Relaxed point defects in Mg2NaGaTe4 (Pmn21)

Each is one defect in a periodic cell, named by the atoms that it adds and removes. Nearby atoms may have rearranged, and its site needn't be the most stable one. Unless it was free, the lattice is the bulk crystal's, which may come from another functional.

Na in place of one Te atom (Ga6Mg12Na7Te23, charge +2, atomic moments summing to 0.5 μB), relaxed in r2SCAN+rVV10:
48
Lattice="0 7.6862 -7.3977 9.4953 0 -7.3977 -9.4953 -7.6862 -7.3977" pbc="T T T"
Te -0.057 -1.125 -19.007
Ga 0.176 1.482 -18.476
Te 0.028 2.111 -15.903
Te 0.015 -6.239 -15.822
Te 2.47 -2.54 -15.681
Te -2.524 -2.586 -15.584
Te -4.623 1.045 -15.564
Te 6.972 5.113 -15.627
Te 4.722 1.11 -15.494
Na -0.06 -0.795 -15.423
Mg -2.492 -5.283 -14.893
Ga -4.744 -1.462 -14.722
Mg -2.451 2.536 -14.663
Mg 2.465 2.467 -14.623
Na 0.314 -3.71 -13.756
Te 4.665 -1.925 -12.175
Te -1.982 -5.033 -12.133
Te -4.792 -1.399 -12.1
Te 4.755 6.004 -12.071
Te 7.409 2.5 -12.014
Te -0.058 -1.125 -11.938
Te 2.233 2.422 -11.86
Te -2.18 2.512 -11.889
Na -4.443 -6.516 -11.275
Na 4.906 1.031 -11.244
Na -5.027 1.55 -11.201
Mg -7.175 -2.459 -11.118
Mg -2.416 -2.462 -11.067
Ga -0.007 1.392 -11.021
Mg 2.348 5.083 -10.996
Mg 7.127 5.075 -10.981
Mg 2.338 -1.739 -10.748
Mg -6.896 -5.267 -8.877
Te 0.028 1.402 -8.392
Te -2.734 -2.595 -8.31
Te 2.669 -2.602 -8.193
Te 2.609 5.044 -8.204
Te 4.718 1.021 -8.135
Na -0.062 -1.491 -7.438
Ga -4.822 -1.41 -7.374
Mg -2.377 2.446 -7.414
Ga 4.819 -1.47 -7.278
Mg 2.432 2.408 -7.33
Na 0.051 6.337 -7.244
Te 0.028 -1.238 -4.4
Te 2.24 2.47 -4.42
Ga -0.024 1.265 -3.659
Mg -2.319 -2.531 -3.6

Na in place of one Ga atom (Ga5Mg12Na7Te24, charge -1, atomic moments summing to 0.6 μB), relaxed in r2SCAN+rVV10:
48
Lattice="0 7.6862 -7.3977 9.4953 0 -7.3977 -9.4953 -7.6862 -7.3977" pbc="T T T"
Te 0.017 -1.845 -19.536
Na -0.009 0.677 -18.166
Te 0.002 -5.905 -16.069
Te -2.578 -2.365 -15.893
Te 2.535 -2.392 -15.919
Te 6.919 5.266 -15.715
Te 4.658 1.242 -15.563
Te -4.719 1.28 -15.471
Te -0.036 1.729 -15.49
Mg -2.368 -4.954 -14.918
Ga -4.717 -1.291 -14.834
Na -0.005 -1.17 -14.721
Mg 2.356 2.584 -14.604
Mg -2.397 2.607 -14.545
Te 1.701 -4.976 -12.255
Te 4.683 -1.751 -12.299
Te -1.733 -4.936 -12.233
Te -4.752 -1.558 -12.216
Te 4.834 6.104 -12.151
Te 7.229 2.169 -12.127
Te -2.285 2.507 -11.762
Te 2.218 2.568 -11.827
Te 0 -1.045 -11.687
Mg -7.112 -2.837 -11.308
Na -5.151 1.349 -11.271
Mg 7.171 4.819 -11.275
Na -4.253 -6.396 -11.149
Mg -2.342 -2.465 -11.131
Mg 2.284 -2.53 -11.098
Na 4.664 0.986 -11.058
Mg 2.417 5.221 -11.054
Ga -0.01 1.479 -10.987
Te -2.654 -2.531 -8.351
Te 0.009 1.637 -8.372
Te 2.657 -2.518 -8.312
Te 2.59 5.265 -8.284
Te 4.809 1.247 -8.056
Na -0.002 6.686 -7.559
Mg -7.087 -4.981 -7.538
Ga -4.8 -1.318 -7.519
Na -0.005 -1.293 -7.542
Mg -2.459 2.588 -7.491
Ga 4.765 -1.308 -7.357
Mg 2.434 2.615 -7.4
Te 2.376 2.163 -4.655
Te 0.018 -1.272 -4.444
Ga 0.037 1.297 -3.835
Mg -2.386 -2.49 -3.697

Mg in place of one Te atom (Ga6Mg13Na6Te23, charge +2), relaxed in r2SCAN+rVV10:
48
Lattice="0 7.6862 -7.3977 9.4953 0 -7.3977 -9.4953 -7.6862 -7.3977" pbc="T T T"
Te 0.048 -0.998 -19.053
Ga 0.959 1.757 -18.609
Na -0.133 -0.581 -16.014
Te 0.008 2.332 -15.955
Te 0.021 -6.171 -15.824
Te -2.489 -2.598 -15.655
Te -4.548 0.99 -15.559
Te 7.04 5.058 -15.567
Te 2.272 -2.598 -15.519
Te 4.654 1.058 -15.429
Mg -2.51 -5.316 -14.891
Ga -4.74 -1.481 -14.651
Mg 2.374 2.424 -14.553
Mg -2.384 2.464 -14.543
Mg -0.153 -3.251 -14.04
Te -1.564 -4.943 -12.266
Te 4.699 -1.966 -12.084
Te -4.78 -1.468 -12.034
Te 7.419 2.454 -12.004
Te 4.85 6.098 -12.002
Te -0.013 -1.222 -11.846
Te -2.195 2.414 -11.768
Te 2.246 2.42 -11.791
Na -4.174 -6.372 -11.293
Na 4.885 0.991 -11.203
Na -5.169 1.522 -11.174
Mg -7.243 -2.515 -11.1
Mg 7.301 5.102 -11.137
Mg -2.4 -2.544 -11.029
Mg 2.434 5.095 -10.985
Ga 0.036 1.357 -10.945
Mg 2.339 -2.129 -10.707
Mg -6.847 -5.31 -8.777
Te -2.973 -2.75 -8.315
Te 0.029 1.2 -8.32
Te 2.664 4.972 -8.184
Te 2.732 -2.645 -8.071
Te 4.725 0.992 -8.091
Na -0.169 -1.799 -7.453
Mg -2.372 2.356 -7.41
Ga -4.933 -1.438 -7.264
Mg 2.403 2.333 -7.28
Na 0.128 6.372 -7.262
Ga 4.888 -1.495 -7.219
Te 0.076 -1.266 -4.384
Te 2.318 2.419 -4.355
Ga 0.013 1.249 -3.662
Mg -2.248 -2.594 -3.545

Mg in place of one Te atom (Ga6Mg13Na6Te23, charge +4), relaxed in r2SCAN+rVV10:
48
Lattice="0 7.6862 -7.3977 9.4953 0 -7.3977 -9.4953 -7.6862 -7.3977" pbc="T T T"
Te -0.063 -1.099 -19.405
Ga -0.525 1.149 -18.332
Te 0.079 2.281 -16.151
Te -4.433 0.965 -15.918
Te 0.145 -6.106 -15.646
Te -2.363 -2.536 -15.595
Te 2.315 -2.507 -15.626
Te 6.856 4.936 -15.606
Te 4.769 1.04 -15.351
Na -0.024 -0.419 -14.898
Mg -2.46 2.541 -14.768
Ga -4.675 -1.383 -14.708
Mg 2.563 2.486 -14.606
Mg -0.024 -3.499 -14.157
Te -1.896 -4.866 -12.35
Te 4.605 -2.153 -12.094
Te -4.797 -1.195 -12.096
Te -2.05 2.502 -12.017
Te 4.806 5.999 -11.997
Te -0.036 -1.285 -11.882
Te 2.291 2.33 -11.855
Te 7.421 2.446 -11.857
Na -4.514 -6.433 -11.755
Na 4.925 0.855 -11.324
Mg -7.184 -2.323 -11.123
Mg -2.51 -2.365 -11.008
Ga 0.04 1.34 -11.039
Na -4.814 1.732 -11.005
Mg 7.225 5.09 -11.042
Mg 2.442 4.99 -10.947
Mg 2.341 -1.798 -10.582
Mg -6.728 -5.231 -8.902
Te 0.04 1.329 -8.409
Te -2.823 -2.579 -8.28
Te 4.683 0.904 -8.155
Te 2.774 4.967 -8.163
Te 2.525 -2.554 -7.983
Mg 6.946 2.352 -7.777
Na 0.047 6.246 -7.824
Mg -2.311 2.343 -7.274
Mg 2.432 2.341 -7.327
Ga 4.797 -1.562 -7.19
Ga -4.915 -1.464 -7.238
Na -0.21 -1.44 -7.116
Te 2.222 2.61 -4.411
Te 0.085 -1.216 -4.071
Mg -2.313 -2.596 -3.559
Ga 0.059 1.344 -3.521

Mg in place of one Te atom (Ga6Mg13Na6Te23, charge +3, atomic moments summing to 0.5 μB), relaxed in r2SCAN+rVV10:
48
Lattice="0 7.6862 -7.3977 9.4953 0 -7.3977 -9.4953 -7.6862 -7.3977" pbc="T T T"
Te 0.01 -1.083 -19.101
Ga 0.35 1.516 -18.492
Te 0.036 2.27 -15.954
Na -0.104 -0.659 -15.941
Te 0.066 -6.168 -15.767
Te -2.467 -2.606 -15.616
Te -4.521 0.961 -15.644
Te 7.007 5.04 -15.56
Te 2.317 -2.602 -15.526
Te 4.719 1.037 -15.423
Mg -2.507 -5.351 -15.007
Ga -4.732 -1.473 -14.66
Mg 2.47 2.427 -14.584
Mg -2.438 2.462 -14.584
Mg -0.1 -3.28 -14.029
Te -1.692 -4.898 -12.295
Te 4.685 -2.031 -12.075
Te -4.773 -1.411 -12.046
Te 7.445 2.453 -11.981
Te 4.826 6.1 -11.994
Te -0.007 -1.219 -11.881
Te 2.292 2.402 -11.825
Te -2.135 2.459 -11.829
Na -4.266 -6.374 -11.384
Na 4.931 0.956 -11.24
Mg -7.18 -2.485 -11.068
Na -5.004 1.542 -11.13
Mg 7.205 5.063 -11.071
Mg -2.402 -2.447 -10.992
Ga 0.064 1.375 -10.996
Mg 2.431 5.071 -10.983
Mg 2.361 -1.911 -10.636
Mg -6.809 -5.311 -8.818
Te 0.056 1.254 -8.372
Te -2.907 -2.718 -8.288
Te 2.699 4.957 -8.187
Te 4.714 0.96 -8.121
Te 2.685 -2.619 -8.04
Na -0.169 -1.646 -7.369
Mg -2.332 2.357 -7.392
Na 0.132 6.322 -7.367
Mg 2.427 2.331 -7.286
Ga -4.903 -1.452 -7.24
Ga 4.872 -1.511 -7.204
Te 2.302 2.467 -4.365
Te 0.084 -1.245 -4.318
Ga 0.036 1.267 -3.613
Mg -2.251 -2.571 -3.53

Ga in place of one Te atom (Ga7Mg12Na6Te23, charge +1), relaxed in r2SCAN+rVV10:
48
Lattice="0 7.6862 -7.3977 9.4953 0 -7.3977 -9.4953 -7.6862 -7.3977" pbc="T T T"
Te -0.02 -1.259 -19.072
Ga 0.552 1.229 -18.236
Te -0.049 -6.051 -15.955
Te 2.595 -2.342 -15.881
Te -2.707 -2.493 -15.757
Te -0.023 1.566 -15.678
Te 6.957 5.206 -15.663
Te 4.75 1.182 -15.565
Te -4.797 1.221 -15.39
Mg -2.488 -5.114 -14.892
Na -0.067 -1.336 -14.943
Ga -4.838 -1.366 -14.772
Mg 2.401 2.43 -14.67
Mg -2.424 2.549 -14.675
Ga 0.917 -4.822 -12.769
Te 4.76 -1.891 -12.296
Te -1.78 -5.065 -12.161
Te -4.776 -1.484 -12.158
Te 7.405 2.434 -12.094
Te 4.757 6.119 -12.128
Te 0.003 -1.166 -11.87
Te -2.181 2.474 -11.899
Te 2.26 2.455 -11.9
Mg -7.151 -2.645 -11.258
Na -5.07 1.464 -11.295
Mg -2.375 -2.501 -11.153
Na 4.894 1.023 -11.243
Na -4.399 -6.422 -11.063
Ga 0.031 1.383 -11.059
Mg 7.12 5.036 -11.133
Mg 2.372 5.122 -11.037
Mg 2.422 -1.956 -10.907
Te -2.582 -2.576 -8.378
Te 0.023 1.511 -8.448
Te 2.656 -2.635 -8.288
Te 4.732 1.107 -8.167
Te 2.49 5.174 -8.243
Mg -7.109 -4.961 -7.812
Ga -4.705 -1.361 -7.51
Na 0.027 -1.343 -7.473
Mg -2.379 2.534 -7.478
Mg 2.419 2.506 -7.388
Ga 4.773 -1.394 -7.34
Na -0.024 6.577 -7.287
Te 2.325 2.361 -4.591
Te 0.038 -1.242 -4.439
Ga 0.072 1.298 -3.775
Mg -2.284 -2.558 -3.636

Ga in place of one Te atom (Ga7Mg12Na6Te23, charge +3), loosely relaxed in r2SCAN+rVV10:
48
Lattice="0 7.6862 -7.3977 9.4953 0 -7.3977 -9.4953 -7.6862 -7.3977" pbc="T T T"
Te -0.08 -1.046 -19.389
Ga -0.598 1.067 -18.002
Te 0.117 -6.094 -15.864
Te -4.454 1.065 -15.867
Te 2.498 -2.52 -15.773
Te -2.496 -2.57 -15.681
Te 6.774 5.06 -15.652
Te -0.009 1.51 -15.601
Te 4.743 1.094 -15.532
Mg -2.381 -5.217 -14.934
Ga -4.673 -1.379 -14.87
Mg 2.517 2.491 -14.664
Na 0.014 -1.364 -14.585
Mg -2.45 2.562 -14.641
Ga 1.196 -6.042 -13.168
Te -1.565 -4.822 -12.171
Te 4.633 -1.932 -12.213
Te -4.77 -1.371 -12.225
Te 7.364 2.461 -11.969
Te 4.771 6.171 -12.025
Te 2.275 2.442 -11.899
Te -2.125 2.554 -11.895
Na -4.368 -6.24 -11.713
Te -0.045 -1.069 -11.617
Mg -7.164 -2.333 -11.155
Na 4.865 0.987 -11.156
Na -4.884 1.538 -11.211
Mg 7.114 5.071 -11.071
Mg -2.451 -2.304 -10.975
Ga 0.042 1.471 -10.964
Mg 2.418 5.079 -11.015
Mg 2.376 -1.864 -10.702
Mg -6.739 -5.188 -8.982
Te 0.061 1.697 -8.356
Te -2.649 -2.555 -8.25
Te 2.648 5.138 -8.226
Te 2.5 -2.536 -8.079
Te 4.793 1.074 -8.026
Na -0.07 6.308 -7.893
Ga -4.835 -1.426 -7.42
Na -0.119 -1.155 -7.381
Mg -2.421 2.45 -7.364
Mg 2.513 2.52 -7.349
Ga 4.72 -1.449 -7.225
Te 2.209 2.591 -4.485
Te 0.027 -1.255 -4.314
Ga 0.022 1.274 -3.772
Mg -2.392 -2.522 -3.616

Ga in place of one Te atom (Ga7Mg12Na6Te23, charge -1), loosely relaxed in r2SCAN+rVV10:
48
Lattice="0 7.6862 -7.3977 9.4953 0 -7.3977 -9.4953 -7.6862 -7.3977" pbc="T T T"
Te -0.023 -1.366 -19.038
Ga 0.69 1.129 -18.212
Te -0.009 -6.069 -16.102
Te -2.625 -2.558 -15.717
Te 4.648 1.132 -15.662
Te 6.956 5.271 -15.699
Te -4.695 1.141 -15.627
Te -0.014 1.401 -15.629
Mg -2.287 -5.15 -14.797
Ga -4.755 -1.366 -14.815
Na 0.054 -1.492 -14.721
Mg -2.4 2.508 -14.733
Mg 2.356 2.498 -14.712
Ga 1.511 -4.824 -12.369
Te -4.764 -1.566 -12.184
Te 4.681 -1.613 -12.225
Te -1.436 -4.978 -12.143
Te 7.225 2.408 -12.146
Te 4.788 6.176 -12.093
Te -2.337 2.542 -11.93
Te 2.146 2.611 -11.933
Te 0.026 -1.019 -11.686
Na -4.289 -6.24 -11.383
Na -5.28 1.404 -11.395
Mg -7.151 -2.704 -11.16
Mg -2.291 -2.478 -11.159
Mg 2.259 -2.637 -11.078
Ga -0.083 1.51 -11.072
Mg 7.117 4.984 -11.094
Mg 2.322 5.263 -11.102
Na 4.675 1.162 -11.028
Te -0.052 1.717 -8.455
Te -6.856 -2.647 -8.385
Te -2.602 -2.577 -8.367
Te 2.676 -2.571 -8.292
Te 2.523 5.248 -8.306
Te 4.796 1.217 -7.977
Na 0.025 -1.215 -7.718
Ga -4.766 -1.407 -7.457
Mg -2.541 2.578 -7.527
Mg -7.112 -5.312 -7.436
Mg 2.393 2.606 -7.424
Ga 4.771 -1.355 -7.319
Na 0.015 6.65 -7.235
Te 2.234 2.356 -4.668
Te -0.041 -1.221 -4.611
Ga -0.054 1.306 -3.882
Mg -2.395 -2.472 -3.722

Ga in place of one Te atom (Ga7Mg12Na6Te23, charge -3), relaxed in r2SCAN+rVV10:
48
Lattice="0 7.6862 -7.3977 9.4953 0 -7.3977 -9.4953 -7.6862 -7.3977" pbc="T T T"
Te -0.041 -1.163 -19.069
Ga 0.128 1.48 -18.229
Te 0.02 -5.973 -15.953
Ga 0.073 2.052 -15.869
Te 2.557 -2.377 -15.723
Te -2.55 -2.269 -15.718
Te -4.697 1.206 -15.686
Te 6.95 5.211 -15.708
Te 4.944 1.209 -15.357
Na 0.053 -0.752 -15.078
Mg -2.375 -4.914 -14.871
Ga -4.785 -1.267 -14.792
Mg -2.284 2.411 -14.783
Mg 2.356 1.829 -14.597
Te 2.219 -5.328 -12.309
Te 4.693 5.93 -12.294
Te -4.735 -1.493 -12.159
Te -2.027 -5.142 -12.143
Te 4.713 -1.684 -12.098
Te 7.378 2.533 -12.019
Te -0.02 -1.161 -11.938
Te -2.127 2.493 -11.938
Te 2.197 2.527 -11.872
Na -4.595 -6.568 -11.471
Mg 2.209 -2.796 -11.218
Mg -2.33 -2.6 -11.135
Mg -7.167 -2.488 -11.119
Na 4.803 1.19 -11.053
Mg 7.063 5.184 -11.116
Ga 0.05 1.325 -11.038
Na -4.792 1.351 -10.983
Mg 2.399 5.2 -11.021
Te 1.799 -3.436 -8.55
Te 0.124 1.447 -8.397
Te -2.68 -2.677 -8.341
Te 2.48 5.316 -8.223
Te 4.856 1.388 -8.051
Ga 4.233 -1.543 -7.791
Mg -7.008 -5.062 -7.613
Na -0.065 -1.423 -7.469
Mg 2.517 2.631 -7.461
Ga -4.688 -1.364 -7.355
Mg -2.205 2.655 -7.418
Na -0.119 6.656 -7.277
Te 2.236 2.553 -4.636
Te 0.038 -1.151 -4.432
Ga 0.053 1.406 -3.744
Mg -2.292 -2.553 -3.626

Ga in place of one Te atom (Ga7Mg12Na6Te23, charge +2, atomic moments summing to 0.5 μB), loosely relaxed in r2SCAN+rVV10:
48
Lattice="0 7.6862 -7.3977 9.4953 0 -7.3977 -9.4953 -7.6862 -7.3977" pbc="T T T"
Te -0.014 -1.122 -19.301
Ga 0.03 1.413 -18.617
Te 0.079 1.87 -16.033
Te 0.007 -6.158 -15.725
Te 2.453 -2.463 -15.691
Te 6.902 5.046 -15.673
Te -2.513 -2.472 -15.641
Te 4.784 1.096 -15.495
Te -4.697 1.161 -15.36
Mg -2.529 -5.157 -14.949
Na -0.036 -0.912 -14.906
Mg -2.339 2.545 -14.784
Ga -4.729 -1.415 -14.731
Mg 2.482 2.451 -14.715
Ga 0.575 -4.296 -13.125
Te -2.197 -5.059 -12.152
Te 4.731 -1.991 -12.219
Te -4.781 -1.409 -12.104
Te 4.784 5.992 -12.105
Te -2.048 2.467 -11.998
Te 7.448 2.531 -11.958
Te 2.286 2.361 -11.939
Te -0.002 -1.235 -11.825
Na 4.948 0.976 -11.325
Na -4.856 1.538 -11.241
Mg -2.436 -2.474 -11.071
Mg -7.178 -2.402 -11.107
Na -4.52 -6.622 -11.036
Ga 0.073 1.342 -11.012
Mg 2.414 5.002 -11.012
Mg 7.201 5.163 -11.03
Mg 2.425 -1.912 -10.77
Mg -6.926 -5.171 -8.8
Te 0.075 1.509 -8.388
Te -2.645 -2.558 -8.318
Te 4.735 1.021 -8.205
Te 2.679 5.018 -8.223
Te 2.605 -2.575 -8.149
Na 0.045 6.289 -7.554
Ga -4.8 -1.442 -7.421
Mg -2.35 2.434 -7.354
Ga 4.805 -1.452 -7.306
Na -0.057 -1.33 -7.32
Mg 2.504 2.404 -7.277
Te 2.277 2.498 -4.367
Te 0.081 -1.222 -4.27
Mg -2.27 -2.609 -3.631
Ga 0.019 1.311 -3.593

Ga in place of one Te atom (Ga7Mg12Na6Te23, charge -2, atomic moments summing to 0.3 μB), loosely relaxed in r2SCAN+rVV10:
48
Lattice="0 7.6862 -7.3977 9.4953 0 -7.3977 -9.4953 -7.6862 -7.3977" pbc="T T T"
Te -0.041 -1.155 -19.097
Ga 0.153 1.468 -18.361
Ga 0.103 2.121 -16.003
Te 0.011 -6.022 -15.94
Te 2.552 -2.362 -15.732
Te -2.553 -2.255 -15.741
Te -4.641 1.225 -15.728
Te 6.807 5.158 -15.718
Te 4.931 1.092 -15.379
Na 0.009 -0.764 -15.035
Mg -2.321 -4.874 -14.852
Ga -4.782 -1.241 -14.81
Mg -2.25 2.387 -14.722
Mg 2.499 2.06 -14.491
Te 2.24 -5.329 -12.38
Te 4.65 5.876 -12.323
Te -4.735 -1.485 -12.177
Te -2.033 -5.135 -12.107
Te 4.739 -1.693 -12.104
Te 7.348 2.545 -12.006
Te 0.003 -1.178 -11.914
Te -2.11 2.462 -11.916
Te 2.218 2.492 -11.784
Na -4.628 -6.601 -11.567
Mg 2.253 -2.81 -11.295
Mg -2.348 -2.578 -11.143
Mg -7.161 -2.479 -11.146
Mg 7.047 5.206 -11.135
Na -4.805 1.344 -10.999
Ga 0.049 1.291 -10.985
Mg 2.369 5.212 -10.996
Na 4.845 1.149 -10.948
Te 1.862 -3.426 -8.589
Te 0.115 1.469 -8.358
Te -2.628 -2.692 -8.336
Te 2.468 5.351 -8.206
Te 4.878 1.441 -7.946
Ga 4.188 -1.413 -7.769
Mg -7.004 -5.082 -7.702
Na -0.019 -1.407 -7.445
Mg -2.265 2.618 -7.4
Mg 2.507 2.674 -7.422
Ga -4.685 -1.456 -7.336
Na -0.226 6.579 -7.326
Te 2.205 2.551 -4.607
Te 0.012 -1.158 -4.418
Ga 0.016 1.406 -3.733
Mg -2.283 -2.582 -3.613

Ga in place of one Na atom (Ga7Mg12Na5Te24, charge +2), relaxed in r2SCAN+rVV10:
48
Lattice="0 7.6862 -7.3977 9.4953 0 -7.3977 -9.4953 -7.6862 -7.3977" pbc="T T T"
Te 0.035 -1.158 -19.122
Ga 0.007 1.394 -18.461
Te 0.027 -6.148 -15.991
Te -2.616 -2.567 -15.767
Te -0.005 1.528 -15.836
Te 6.712 5.175 -15.81
Te -4.676 1.166 -15.453
Te 4.686 1.228 -15.538
Na 0.169 -1.424 -15.172
Mg -2.352 -5.164 -14.812
Ga -4.728 -1.388 -14.814
Mg -2.321 2.505 -14.689
Mg 2.299 2.536 -14.708
Te -4.69 -1.692 -12.212
Te 4.704 6.043 -12.204
Te 4.733 -1.581 -12.143
Te 7.343 2.585 -12.1
Te -2.151 -5.195 -12.005
Te 2.145 -5.146 -12.013
Te -0.013 -1.179 -12.04
Te -2.166 2.493 -11.894
Te 2.137 2.514 -11.924
Mg 2.247 -2.515 -11.172
Na -4.807 1.14 -11.225
Ga -0.004 1.257 -11.151
Na 4.795 1.274 -11.183
Na -4.729 -6.495 -11.092
Mg -2.26 -2.556 -11.143
Mg -7.099 -2.525 -11.147
Mg 2.312 5.162 -11.113
Mg 7.155 5.19 -11.124
Te -6.57 -2.657 -8.404
Te -0.014 1.32 -8.415
Te 2.27 -2.39 -8.269
Te 2.491 5.257 -8.334
Te -2.288 -2.376 -8.22
Te 4.743 1.217 -8.144
Mg -2.469 2.559 -7.455
Mg -7.063 -5.231 -7.403
Ga 4.628 -1.258 -7.372
Ga -0.006 -1.163 -7.4
Mg 2.427 2.609 -7.446
Ga -4.669 -1.253 -7.322
Na -0.171 6.44 -7.349
Te -0.017 -1.102 -4.697
Te 2.226 2.535 -4.676
Mg -2.361 -2.525 -3.779
Ga 0.022 1.528 -3.814

Ga in place of one Mg atom (Ga7Mg11Na6Te24, charge -1), relaxed in r2SCAN+rVV10:
48
Lattice="0 7.6862 -7.3977 9.4953 0 -7.3977 -9.4953 -7.6862 -7.3977" pbc="T T T"
Te 0.02 -1.158 -19.168
Ga 0.073 1.403 -18.414
Te 0.045 -6.195 -15.87
Te 0.208 1.799 -15.847
Te -2.486 -2.419 -15.744
Te 6.764 5.139 -15.726
Te 4.754 0.994 -15.496
Te -4.712 1.089 -15.525
Na 0.16 -1.062 -14.916
Ga 2.723 3.105 -14.907
Mg -2.244 -5.034 -14.805
Ga -4.722 -1.438 -14.806
Mg -2.312 2.362 -14.783
Te 4.683 6.037 -12.261
Te -4.753 -1.741 -12.199
Te 4.772 -1.638 -12.238
Te 2.025 2.49 -12.12
Te -2.092 -5.221 -12.028
Te 2.225 -5.174 -12.024
Te -2.228 2.436 -11.998
Te 7.285 2.5 -11.967
Te -0.068 -1.159 -11.866
Na -4.726 -6.489 -11.199
Mg 2.323 -2.494 -11.228
Na 4.597 1.196 -11.164
Mg -7.181 -2.625 -11.105
Mg -2.316 -2.607 -11.114
Na -4.767 1.082 -11.106
Mg 2.305 5.059 -11.13
Mg 7.123 5.171 -11.15
Ga -0.041 1.364 -11.027
Te 2.398 -1.739 -8.585
Te -2.559 -2.742 -8.356
Te -0.091 1.747 -8.423
Te -6.876 -2.621 -8.338
Te 2.615 5.116 -8.344
Te 4.901 1.34 -8.084
Ga -4.655 -1.508 -7.46
Ga 4.679 -1.22 -7.483
Mg 2.425 2.467 -7.45
Na -0.054 6.304 -7.454
Mg -7.052 -5.224 -7.407
Na -0.25 -1.1 -7.386
Mg -2.553 2.506 -7.367
Te 2.124 2.446 -4.655
Te -0.049 -1.223 -4.372
Mg -2.399 -2.623 -3.702
Ga -0.039 1.326 -3.697

Mg in place of one Na atom (Ga12Mg25Na11Te48, charge +1), relaxed in r2SCAN+rVV10:
96
Lattice="9.4953 7.6862 -7.3977 -9.4953 7.6862 -7.3977 0 15.3724 7.3977" pbc="T T T"
Te -0.003 14.23 -11.837
Mg -2.338 12.866 -11.105
Mg 2.333 12.866 -11.106
Ga -0.001 16.753 -11.106
Te -0.004 9.241 -8.539
Te -0.002 16.947 -8.488
Te -0.003 24.495 -8.433
Te -2.584 12.834 -8.325
Te 2.582 12.833 -8.326
Te -2.416 20.608 -8.284
Te 2.411 20.607 -8.285
Te -4.757 8.828 -8.123
Te 4.752 8.83 -8.123
Te -4.727 16.527 -8.118
Te 4.726 16.528 -8.119
Na -0.001 29.553 -7.485
Mg -7.085 10.228 -7.405
Mg -2.404 10.198 -7.438
Mg 2.398 10.197 -7.439
Mg 7.082 10.228 -7.404
Ga -4.736 13.988 -7.399
Ga 4.733 13.989 -7.399
Na 0 14.113 -7.441
Mg -2.378 17.901 -7.414
Mg 2.376 17.901 -7.414
Mg -0.002 21.866 -7.427
Te -4.749 6.042 -4.81
Te 4.744 6.041 -4.81
Te -4.76 13.738 -4.78
Te 4.755 13.741 -4.779
Te -4.733 21.434 -4.783
Te 4.728 21.432 -4.783
Te -2.154 10.209 -4.652
Te 2.149 10.21 -4.652
Te -7.333 10.215 -4.611
Te 7.33 10.213 -4.61
Te -7.352 17.894 -4.592
Te -2.149 17.893 -4.635
Te 2.137 17.895 -4.636
Te 7.336 17.89 -4.591
Te -0.003 21.932 -4.586
Te -2.169 25.609 -4.639
Te 2.167 25.606 -4.636
Te -0.003 6.546 -4.38
Te -0.002 14.203 -4.382
Na -4.735 8.892 -3.785
Na 4.73 8.892 -3.783
Na -4.736 16.591 -3.802
Na 4.72 16.591 -3.791
Na -4.744 24.282 -3.766
Na 4.746 24.282 -3.767
Ga -0.002 24.488 -3.754
Mg 2.337 5.149 -3.709
Mg -2.342 5.15 -3.706
Ga -0.002 9.087 -3.7
Mg -7.182 12.842 -3.729
Mg -2.353 12.821 -3.716
Mg 2.35 12.822 -3.715
Mg 7.177 12.841 -3.727
Ga -0.005 16.738 -3.685
Mg -7.18 20.542 -3.734
Mg -2.33 20.508 -3.732
Mg 2.325 20.51 -3.732
Mg 7.173 20.539 -3.734
Te -0.002 1.647 -1.102
Te -0.003 9.391 -1.087
Te -0.003 16.947 -1.07
Te -6.923 20.525 -0.953
Te -2.583 20.535 -0.955
Te 2.578 20.535 -0.955
Te 6.918 20.528 -0.954
Te -2.602 5.167 -0.925
Te 2.6 5.166 -0.927
Te -2.719 12.819 -0.937
Te 2.717 12.818 -0.937
Te -4.763 16.538 -0.743
Te 4.761 16.54 -0.739
Na 0 6.502 -0.151
Na -0.001 14.048 -0.149
Mg -2.435 10.213 0.014
Mg 2.43 10.212 0.014
Ga -4.823 14.034 0.018
Ga 4.819 14.036 0.019
Mg -7.085 17.917 -0.014
Mg -2.404 17.91 -0.016
Mg 2.398 17.911 -0.015
Mg 7.082 17.92 -0.015
Ga -4.754 21.669 -0.023
Ga 4.748 21.67 -0.023
Na -0.002 21.815 -0.003
Te -2.164 17.904 2.764
Te 2.161 17.901 2.766
Te -0.004 6.526 2.903
Te -0.005 14.238 2.918
Ga -0.007 9.021 3.674
Ga -0.003 16.763 3.679
